Relaxed surfaces of CuAl6Pd3Fe2 (P-3m1)

Miller indices refer to the conventional cell with roughly a = 4.2 Å, c = 10.3 Å. A slab's termination, or an adsorbate's site, needn't be the most stable one. Unless it was free, the lattice is the bulk crystal's, which may come from another functional.

A (0001) slab (12 Al, 2 Cu, 4 Fe and 6 Pd atoms), relaxed in PBEsol:
24
Lattice="4.1712 0 0 0 7.2578 0 0 0 24.5842" pbc="T T F"
Cu 2.086 3.599 7.497
Al 0 2.355 8.089
Al 2.086 6.039 8.135
Pd 2.086 1.197 8.872
Pd 0 4.785 8.851
Al 0 7.23 9.68
Al 2.086 3.594 9.887
Fe 0 2.378 10.642
Fe 2.086 6.029 10.589
Al 2.086 1.181 11.4
Al 0 4.799 11.407
Pd 0 7.212 12.227
Pd 2.086 3.604 12.357
Al 0 2.378 13.184
Al 2.086 6.017 13.177
Fe 2.086 1.181 13.941
Fe 0 4.787 13.995
Al 0 7.222 14.697
Al 2.086 3.586 14.904
Pd 0 2.361 15.711
Pd 2.086 6.031 15.733
Al 2.086 1.204 16.495
Al 0 4.778 16.45
Cu 0 7.217 17.088

A (0001) slab (12 Al, 2 Cu, 4 Fe and 6 Pd atoms), relaxed in PBEsol with the first 10 atoms held:
24
Lattice="4.1712 0 0 0 7.2578 0 0 0 23.6754" pbc="T T F"
Al 2.086 1.178 10.524
Al 0 4.807 10.524
Pd 2.086 3.594 11.383
Pd 0 7.222 11.383
Al 0 2.381 12.243
Al 2.086 6.009 12.243
Fe 2.086 1.167 13.081
Fe 0 4.796 13.081
Al 2.086 3.583 13.903
Al 0 7.212 13.903
Al 0 2.385 7.26
Al 2.086 6.014 7.26
Pd 2.086 1.173 8.037
Pd 0 4.802 8.037
Al 2.086 3.591 8.81
Al 0 7.22 8.81
Fe 0 2.383 9.742
Fe 2.086 6.012 9.742
Pd 0 2.375 14.913
Pd 2.086 6.004 14.913
Al 2.086 1.163 15.617
Al 0 4.792 15.617
Cu 2.086 3.579 16.276
Cu 0 7.208 16.276

A (11-20) slab (36 Al, 6 Cu, 12 Fe and 18 Pd atoms), relaxed in PBEsol:
72
Lattice="7.2578 0 0 -0.0707 10.3042 0 0 0 24.7081" pbc="T T F"
Al 2.416 0.931 6.995
Al 4.771 9.374 6.995
Al 0.044 2.613 7.114
Al 4.811 4.286 7.086
Al 2.376 6.018 7.086
Al 7.143 7.692 7.114
Cu 0 0 7.168
Pd 4.881 1.675 7.156
Fe 2.425 3.446 7.23
Pd -0.035 5.152 7.175
Fe 4.762 6.858 7.23
Pd 2.306 8.629 7.156
Cu 3.629 0 9.237
Al 6.052 0.91 9.197
Al 3.647 2.609 9.2
Fe 6.03 3.445 9.232
Al 1.163 4.304 9.217
Al 6.024 6 9.217
Fe 1.157 6.859 9.232
Al 3.54 7.695 9.2
Al 1.136 9.394 9.197
Pd 1.219 1.723 9.276
Pd 3.594 5.152 9.264
Pd 5.968 8.581 9.276
Cu 0 0 11.283
Al 2.416 0.902 11.335
Pd 4.82 1.745 11.297
Al 7.235 2.629 11.313
Fe 2.388 3.446 11.31
Al 4.809 4.29 11.311
Pd -0.035 5.152 11.317
Al 2.378 6.014 11.311
Fe 4.799 6.858 11.31
Al -0.048 7.675 11.313
Pd 2.367 8.559 11.297
Al 4.771 9.402 11.335
Cu 3.629 0 13.425
Al 6.045 0.902 13.373
Pd 1.191 1.745 13.411
Al 3.606 2.629 13.395
Fe 6.017 3.446 13.398
Al 1.181 4.29 13.397
Pd 3.594 5.152 13.392
Al 6.007 6.014 13.397
Fe 1.17 6.858 13.398
Al 3.581 7.675 13.395
Pd 5.996 8.559 13.411
Al 1.142 9.402 13.373
Pd 4.848 1.723 15.432
Pd -0.035 5.152 15.444
Pd 2.339 8.581 15.432
Cu 0 0 15.471
Al 2.423 0.91 15.511
Al 0.018 2.609 15.508
Fe 2.401 3.445 15.476
Al 4.792 4.304 15.492
Al 2.395 6 15.492
Fe 4.786 6.859 15.476
Al 7.169 7.695 15.508
Al 4.764 9.394 15.511
Cu 3.629 0 17.54
Fe 6.054 3.446 17.478
Pd 3.594 5.152 17.534
Fe 1.133 6.858 17.478
Pd 1.252 1.674 17.552
Al 3.673 2.613 17.594
Al 1.182 4.286 17.622
Al 6.005 6.018 17.622
Al 3.514 7.692 17.594
Pd 5.935 8.63 17.552
Al 6.045 0.931 17.713
Al 1.142 9.374 17.713

A (01-14) slab (36 Al, 6 Cu, 12 Fe and 18 Pd atoms), relaxed in PBEsol:
72
Lattice="4.1712 0 0 0 17.8588 0 0 0 24.8333" pbc="T T F"
Al 2.086 16.369 7.049
Al 2.086 1.454 7.143
Al 2.086 4.467 7.133
Al 2.086 7.349 7.133
Al 2.086 13.288 7.069
Pd 0 2.976 7.201
Pd 0 8.856 7.236
Al 2.086 10.293 7.176
Cu 0 11.801 7.182
Pd 0 14.774 7.188
Fe 0 5.909 7.306
Fe 0 17.816 7.26
Al 0 1.508 9.211
Al 0 16.3 9.197
Fe 2.086 2.953 9.31
Al 0 4.403 9.292
Pd 2.086 5.915 9.335
Al 0 7.401 9.29
Fe 2.086 8.84 9.323
Al 0 10.289 9.284
Pd 2.086 11.784 9.312
Al 0 13.261 9.259
Cu 2.086 14.785 9.254
Pd 2.086 17.814 9.315
Al 2.086 1.465 11.34
Pd 0 14.767 11.334
Cu 0 17.794 11.324
Pd 0 2.939 11.38
Al 2.086 4.446 11.361
Fe 0 5.905 11.403
Al 2.086 7.371 11.407
Pd 0 8.856 11.385
Al 2.086 10.324 11.373
Fe 0 11.803 11.36
Al 2.086 13.268 11.387
Al 2.086 16.246 11.384
Al 0 4.426 13.449
Al 0 7.404 13.446
Pd 2.086 11.817 13.448
Al 0 13.301 13.426
Fe 2.086 14.768 13.43
Al 0 1.349 13.493
Cu 2.086 2.879 13.51
Pd 2.086 5.905 13.499
Fe 2.086 8.87 13.474
Al 0 10.349 13.461
Al 0 16.227 13.472
Pd 2.086 17.733 13.453
Pd 0 2.858 15.518
Pd 0 8.889 15.521
Al 2.086 10.383 15.549
Fe 0 11.832 15.511
Al 2.086 13.272 15.544
Pd 0 14.757 15.498
Al 2.086 16.27 15.541
Fe 0 17.719 15.523
Al 2.086 1.305 15.622
Al 2.086 4.373 15.637
Cu 0 5.887 15.578
Al 2.086 7.412 15.575
Fe 2.086 14.763 17.527
Fe 2.086 2.856 17.574
Pd 2.086 5.899 17.646
Pd 2.086 11.817 17.597
Pd 2.086 17.697 17.632
Al 0 1.36 17.691
Cu 2.086 8.87 17.652
Al 0 10.379 17.657
Al 0 13.324 17.7
Al 0 16.205 17.701
Al 0 4.303 17.785
Al 0 7.383 17.765

A (01-13) slab (60 Al, 10 Cu, 20 Fe and 30 Pd atoms), relaxed in PBEsol:
120
Lattice="8.3711 0 0 2.0743 14.9373 0 0 0 26.7538" pbc="T T F"
Pd 8.35 3.858 7.348
Al 6.124 5.04 7.382
Al 2.177 5.072 7.365
Fe 8.346 6.485 7.695
Al 2.073 7.897 7.713
Al 6.253 7.894 7.71
Fe 4.166 6.526 7.759
Pd 8.351 9.352 8.043
Pd 4.171 9.383 8.051
Al 2.075 10.784 8.167
Al 6.27 10.79 8.174
Cu 4.172 12.265 8.381
Cu 8.362 12.266 8.383
Al 2.08 13.745 8.479
Al 6.27 13.734 8.469
Pd 2.117 0.223 8.782
Pd 6.27 0.235 8.787
Al 8.384 1.784 8.786
Al 4.195 1.858 8.802
Fe 2.072 3.233 9.199
Fe 6.312 3.223 9.205
Al 4.19 4.594 9.304
Al 8.376 4.734 9.574
Pd 2.122 6.173 9.727
Pd 6.262 6.176 9.726
Al 8.38 7.629 9.89
Al 4.192 7.656 9.91
Fe 6.278 9.049 10.102
Fe 2.093 9.05 10.102
Al 4.185 10.497 10.279
Al 8.368 10.488 10.271
Pd 2.088 11.96 10.492
Pd 6.279 11.964 10.502
Al 4.182 13.427 10.657
Al 8.369 13.429 10.658
Cu 0.013 0.019 10.84
Cu 4.199 0.016 10.841
Al 2.111 1.488 10.97
Al 6.286 1.487 10.984
Pd 4.199 2.943 11.261
Pd 8.384 2.904 11.296
Al 2.108 4.414 11.492
Al 6.284 4.416 11.497
Fe 4.194 5.855 11.754
Fe 8.38 5.872 11.782
Al 2.102 7.307 11.977
Al 6.28 7.305 11.978
Pd 4.19 8.781 12.167
Pd 8.376 8.771 12.157
Al 2.094 10.228 12.338
Al 6.285 10.224 12.334
Fe 4.188 11.687 12.532
Fe 8.371 11.685 12.531
Al 2.092 13.135 12.745
Al 6.278 13.144 12.763
Pd 4.185 14.631 12.92
Pd 8.368 14.629 12.924
Al 4.203 1.141 13.19
Al 8.387 1.125 13.194
Cu 2.098 2.616 13.371
Cu 6.301 2.62 13.383
Al 4.197 4.096 13.564
Al 8.384 4.112 13.56
Pd 2.106 5.545 13.83
Pd 6.289 5.543 13.834
Al 4.196 7.03 13.991
Al 8.382 7.039 14.009
Fe 2.103 8.488 14.223
Fe 6.286 8.487 14.222
Al 4.189 9.95 14.42
Al 8.38 9.946 14.416
Pd 2.098 11.403 14.596
Pd 6.284 11.393 14.587
Al 4.194 12.869 14.775
Al 8.372 12.867 14.777
Fe 2.094 14.301 14.972
Fe 6.28 14.319 15
Al 2.116 0.82 15.257
Al 6.291 0.822 15.262
Pd 4.201 2.294 15.492
Pd 8.387 2.333 15.457
Al 2.114 3.75 15.77
Al 6.289 3.749 15.784
Cu 4.2 5.22 15.913
Cu 8.386 5.217 15.914
Al 2.105 6.745 16.096
Al 6.291 6.747 16.096
Pd 4.195 8.21 16.251
Pd 8.386 8.213 16.262
Al 2.106 9.686 16.483
Al 6.289 9.677 16.475
Fe 4.196 11.125 16.652
Fe 8.381 11.124 16.652
Al 6.282 12.518 16.844
Al 2.094 12.545 16.863
Pd 4.212 13.998 17.028
Pd 8.352 14 17.027
Al 8.395 0.503 17.179
Al 4.21 0.643 17.449
Fe 2.088 2.014 17.548
Fe 6.328 2.003 17.554
Al 4.205 3.378 17.951
Al 8.387 3.452 17.967
Pd 2.13 5.001 17.967
Pd 6.283 5.013 17.972
Al 4.204 6.44 18.285
Al 8.394 6.429 18.275
Cu 2.113 7.908 18.37
Cu 6.302 7.909 18.373
Al 4.204 9.384 18.58
Al 8.399 9.39 18.587
Pd 2.123 10.822 18.711
Pd 6.303 10.791 18.703
Al 4.221 12.28 19.044
Al 8.401 12.277 19.041
Fe 6.308 13.648 18.995
Fe 2.128 13.689 19.059
Al 2.276 0.197 19.372
Al 6.222 0.165 19.388
Pd 8.42 1.378 19.406
